Relaxed structures: P63/mmc Mg(0001) on R-3m Y2C(0001)

4 cells of Mg(0001) on 3 of Y2C(0001), with [2-1-10] along [10-10]; the film is strained by −0.5% and −0.5% in the plane and +0.4% along its normal. The learned potential PET-MAD placed the film on the substrate, for up to three pairs of terminations. DFT then relaxed up to 6 Å on each side of the interface, with the rest of the substrate held and the rest of the film rigid, and the same atoms of each slab alone.

The interface (C6Mg20Y12), relaxed in r2SCAN+rVV10:
38
Lattice="0 6.253 0 -5.4153 -3.1265 0 0 0 35.84" pbc="T T F"
Y -5.398 -1.03 6.831
Y -1.788 -1.03 6.831
Y -3.593 2.097 6.831
C -3.596 -2.07 8.125
C -5.401 1.056 8.125
C -1.791 1.056 8.125
Y -5.396 -3.114 9.51
Y -3.59 0.013 9.51
Y -1.785 3.139 9.51
Y -3.629 -2.094 12.881
Y -1.822 1.04 12.881
Y -0.025 4.166 12.883
C -3.635 -0.003 14.235
C -0.029 -0.006 14.252
C -1.831 3.128 14.256
Y -1.847 -1.034 15.569
Y -3.63 2.065 15.56
Y -0.007 2.079 15.558
Mg -3.983 0.187 18.481
Mg -1.395 1.731 18.561
Mg -4.03 3.432 18.561
Mg -1.196 4.832 18.707
Mg -4.931 -1.342 21.16
Mg -2.2 0.185 21.2
Mg -4.872 1.774 21.213
Mg -2.209 3.327 21.221
Mg -3.998 0.211 23.802
Mg -1.291 1.774 23.802
Mg -3.998 3.338 23.802
Mg -1.291 4.901 23.802
Mg -4.899 -1.353 26.404
Mg -2.192 0.21 26.404
Mg -4.899 1.773 26.404
Mg -2.192 3.336 26.404
Mg -3.998 0.209 29.028
Mg -1.29 1.773 29.028
Mg -3.998 3.336 29.028
Mg -1.29 4.899 29.028

The strained slab of P63/mmc Mg(0001) alone (Mg20), relaxed in r2SCAN+rVV10:
20
Lattice="0 6.253 0 -5.4153 -3.1265 0 0 0 24" pbc="T T F"
Mg -4.012 0.209 6.778
Mg -1.304 1.773 6.776
Mg -4.011 3.335 6.78
Mg -1.303 4.9 6.782
Mg -4.913 -1.35 9.399
Mg -2.205 0.215 9.4
Mg -4.912 1.777 9.403
Mg -2.205 3.342 9.402
Mg -4.012 0.211 11.998
Mg -1.304 1.774 11.998
Mg -4.012 3.337 11.998
Mg -1.304 4.9 11.998
Mg -4.913 -1.354 14.6
Mg -2.205 0.21 14.6
Mg -4.913 1.773 14.6
Mg -2.205 3.336 14.6
Mg -4.011 0.209 17.224
Mg -1.304 1.773 17.224
Mg -4.011 3.336 17.224
Mg -1.304 4.899 17.224
